Relaxed surfaces of SnPt2O6 (Pm)

Miller indices refer to the conventional cell with roughly a = 15.3 Å, b = 3.1 Å, c = 4.7 Å, beta = 99.8°. A slab's termination, or an adsorbate's site, needn't be the most stable one. Unless it was free, the lattice is the bulk crystal's, which may come from another functional.

A (001) slab (36 O, 12 Pt and 6 Sn atoms), relaxed in r2SCAN with the first 20 atoms held:
54
Lattice="3.1543 0 0 0 15.2727 0 0 0 27.9853" pbc="T T F"
O 1.577 2.118 11.527
O 0 4.755 11.799
O 1.577 7.464 11.988
O 0 10.163 12.262
O 1.577 12.833 12.565
Sn 1.577 3.763 12.734
O 0 0.091 12.811
Pt 0 6.494 12.855
Pt 1.577 9.168 13.09
Pt 0 11.841 13.399
Pt 1.577 14.486 13.704
O 0 3.01 13.822
O 1.577 5.609 13.756
O 0 8.204 13.929
O 1.577 10.858 14.221
O 0 13.521 14.558
O 1.577 0.772 14.992
Sn 0 1.936 15.567
O 1.577 3.117 16.186
O 0 5.755 16.458
O 0 3.79 7.158
O 1.577 6.532 7.226
O 0 9.252 7.435
O 1.577 11.97 7.787
Pt 0 5.631 8.143
O 0 14.493 8.149
Sn 1.577 2.953 8.245
Pt 1.577 8.298 8.287
Pt 0 10.966 8.591
Pt 1.577 13.598 8.973
O 0 2.017 9.122
O 1.577 4.803 9.126
O 0 7.345 9.155
O 1.577 9.962 9.4
O 0 12.561 9.792
O 1.577 15.06 10.351
Sn 0 0.9 10.932
O 1.577 8.449 16.602
O 0 11.148 16.839
O 1.577 13.812 17.137
Sn 1.577 4.77 17.404
O 0 1.101 17.46
Pt 0 7.5 17.491
Pt 1.577 10.169 17.683
Pt 0 12.829 17.974
Pt 1.577 0.189 18.323
O 1.577 6.628 18.406
O 0 4.046 18.524
O 0 9.221 18.54
O 1.577 11.853 18.806
O 0 14.482 19.154
O 1.577 1.664 19.66
Sn 0 2.942 20.243
O 1.577 3.696 21.178

A (001) slab (36 O, 12 Pt and 6 Sn atoms), relaxed in r2SCAN with the first 18 atoms held:
54
Lattice="3.1543 0 0 0 15.2727 0 0 0 27.8236" pbc="T T F"
O 1.577 0.772 11.799
Sn 0 1.936 12.374
O 1.577 3.117 12.993
O 0 5.755 13.265
O 1.577 8.463 13.454
O 0 11.162 13.728
O 1.577 13.832 14.032
Sn 1.577 4.762 14.2
O 0 1.09 14.277
Pt 0 7.493 14.322
Pt 1.577 10.168 14.557
Pt 0 12.84 14.865
Pt 1.577 0.212 15.17
O 1.577 6.608 15.223
O 0 4.009 15.289
O 0 9.204 15.395
O 1.577 11.857 15.687
O 0 14.52 16.024
O 1.577 15.241 6.916
Sn 0 0.828 7.751
O 1.577 2.187 8.203
O 0 4.769 8.607
O 1.577 7.451 8.862
O 0 10.131 9.156
O 1.577 12.79 9.436
Sn 1.577 3.745 9.517
O 0 0.04 9.638
Pt 0 6.469 9.713
Pt 1.577 9.137 9.984
Pt 0 11.807 10.284
O 0 2.958 10.59
O 1.577 5.562 10.589
Pt 1.577 14.455 10.556
O 0 8.166 10.813
O 1.577 10.832 11.111
O 0 13.508 11.422
O 1.577 1.758 16.441
Sn 0 2.944 17.043
O 1.577 3.999 17.76
O 0 6.412 18.392
O 1.577 9.049 18.446
O 0 11.732 18.501
O 1.577 14.429 18.627
O 0 1.869 18.873
Sn 1.577 5.336 19.407
Pt 0 8.123 19.368
Pt 1.577 10.806 19.414
Pt 0 13.493 19.506
Pt 1.577 0.92 19.613
O 0 4.508 20.281
O 1.577 7.299 20.31
O 0 9.934 20.331
O 1.577 12.6 20.396
O 0 15.264 20.514

A (101) slab (36 O, 12 Pt and 6 Sn atoms), relaxed in r2SCAN with the first 21 atoms held:
54
Lattice="3.1543 0 0 0 16.9257 0 0 0 27.0609" pbc="T T F"
O 0 1.91 11.344
O 0 4.994 11.513
O 1.577 16.335 11.804
O 0 13.684 12.248
Pt 1.577 1.311 12.444
O 1.577 11.015 12.727
Pt 0 15.61 12.879
O 1.577 3.165 13.253
O 0 8.358 13.291
Pt 1.577 12.956 13.318
O 0 0.619 13.531
Sn 0 4.442 13.486
O 1.577 5.748 13.756
Pt 0 10.32 13.828
O 1.577 14.892 13.939
O 0 12.26 14.389
Sn 1.577 7.662 14.463
O 1.577 9.718 14.938
O 0 4.153 15.548
O 0 7.237 15.717
O 1.577 1.652 16.009
O 1.577 14.235 7.477
O 0 0.171 7.586
O 0 11.405 7.796
O 1.577 8.671 8.333
Pt 1.577 16.101 8.376
Pt 0 13.361 8.461
Pt 1.577 10.655 8.861
O 0 5.987 9
Sn 0 1.986 9.293
O 1.577 3.388 9.292
O 0 15.182 9.275
O 1.577 0.746 9.509
Pt 0 7.998 9.452
O 1.577 12.577 9.476
O 0 9.952 9.939
Sn 1.577 5.336 10.191
O 1.577 7.414 10.58
O 0 15.882 16.49
Pt 1.577 3.539 16.661
Pt 0 0.895 17.082
O 1.577 13.183 17.097
O 1.577 5.374 17.57
Sn 0 6.718 17.65
Pt 1.577 15.153 17.586
O 0 2.845 17.74
O 0 10.551 17.833
O 1.577 0.196 18.142
O 1.577 7.855 18.193
Pt 0 12.519 18.24
O 0 14.516 18.681
Sn 1.577 9.877 19.157
O 1.577 12.001 19.389
O 0 9.267 20.192

A (10-1) slab (36 O, 12 Pt and 6 Sn atoms), relaxed in r2SCAN with the first 22 atoms held:
54
Lattice="3.1543 0 0 0 15.0148 0 0 0 29.1012" pbc="T T F"
O 0 3.277 11.879
Pt 1.577 12.431 11.97
Sn 1.577 2.043 12.46
O 0 11.249 12.483
O 1.577 5.793 12.899
O 0 0.989 13.261
Pt 0 4.601 13.423
O 1.577 13.514 13.678
O 1.577 3.481 14.005
O 0 8.273 13.997
Pt 1.577 7.071 14.476
Sn 0 14.442 14.586
O 0 5.894 14.974
O 1.577 10.717 15.114
O 1.577 0.358 15.541
Pt 0 9.515 15.598
O 1.577 8.327 16.075
O 0 13.047 16.133
O 0 2.781 16.618
Pt 1.577 11.935 16.709
Sn 1.577 1.547 17.199
O 0 10.753 17.222
O 0 3.573 7.715
O 0 1.112 8.237
O 1.577 6.174 8.399
Sn 1.577 2.385 8.495
O 1.577 13.792 9.008
Pt 0 5.06 9.057
O 0 8.741 9.309
Sn 0 14.668 9.736
O 1.577 4.02 9.776
Pt 1.577 7.58 9.875
O 1.577 11.209 10.37
O 1.577 1.106 10.524
O 0 6.469 10.48
Pt 0 10.027 10.881
O 1.577 8.87 11.407
O 0 13.588 11.492
O 1.577 5.288 17.612
O 0 0.509 17.951
Pt 0 4.096 18.145
O 1.577 12.975 18.421
O 1.577 2.996 18.741
O 0 7.739 18.692
Pt 1.577 6.544 19.182
Sn 0 14.036 19.388
O 0 5.387 19.702
O 1.577 10.164 19.837
Pt 0 8.972 20.297
O 1.577 14.766 20.323
O 1.577 7.808 20.783
O 0 12.548 21.01
Pt 1.577 11.42 21.379
O 0 10.223 21.899
